Relaxed crystal structures

Pb3O4 (C2/m), relaxed in r2SCAN+rVV10:
{"group": "C2/m", "cell": {"a": 11.007, "b": 3.435, "c": 7.077, "beta": 117.63}, "sites": [["Pb", "2a", 0, 0, 0], ["Pb", "4i", 0.3083, 0.5, 0.3077], ["O", "4i", 0.1156, 0.5, -0.0424], ["O", "4i", 0.1705, 0, 0.3156]]}

Pb3O4 (P-1), relaxed in r2SCAN+rVV10:
{"group": "P-1", "cell": {"a": 6.571, "b": 7.155, "c": 6.013, "alpha": 67.46, "beta": 82.42, "gamma": 70.62}, "sites": [["Pb", "2i", 0.1195, -0.087, 0.2759], ["Pb", "2i", 0.5416, 0.2101, 0.2304], ["Pb", "2i", 0.8265, 0.5833, 0.2583], ["O", "2i", -0.189, -0.0336, 0.113], ["O", "2i", -0.0638, 0.2085, 0.3243], ["O", "2i", 0.1614, -0.418, 0.3314], ["O", "2i", 0.4232, -0.09, 0.3674]]}

PbO (Ibam), relaxed in r2SCAN+rVV10:
{"group": "Ibam", "cell": {"a": 23.733, "b": 5.518, "c": 4.709}, "sites": [["Pb", "8j", 0.1825, 0.2389, 0], ["Pb", "8j", 0.0679, 0.7393, 0], ["O", "8j", 0.092, 0.3426, 0], ["O", "8j", 0.1584, 0.8435, 0]]}

Pb3O4 (Pnnm), relaxed in r2SCAN+rVV10:
{"group": "Pnnm", "cell": {"a": 7.013, "b": 10.469, "c": 3.396}, "sites": [["Pb", "2a", 0, 0, 0], ["Pb", "4g", -0.0293, 0.2942, 0.5], ["O", "4g", 0.1443, 0.098, 0.5], ["O", "4g", -0.1636, 0.1738, 0]]}

Pb3O4 (C2/m), relaxed in r2SCAN:
{"group": "C2/m", "cell": {"a": 11.213, "b": 3.454, "c": 7.144, "beta": 118.04}, "sites": [["Pb", "2a", 0, 0, 0], ["Pb", "4i", 0.3041, 0.5, 0.3056], ["O", "4i", 0.1135, 0.5, -0.0408], ["O", "4i", 0.1703, 0, 0.3147]]}
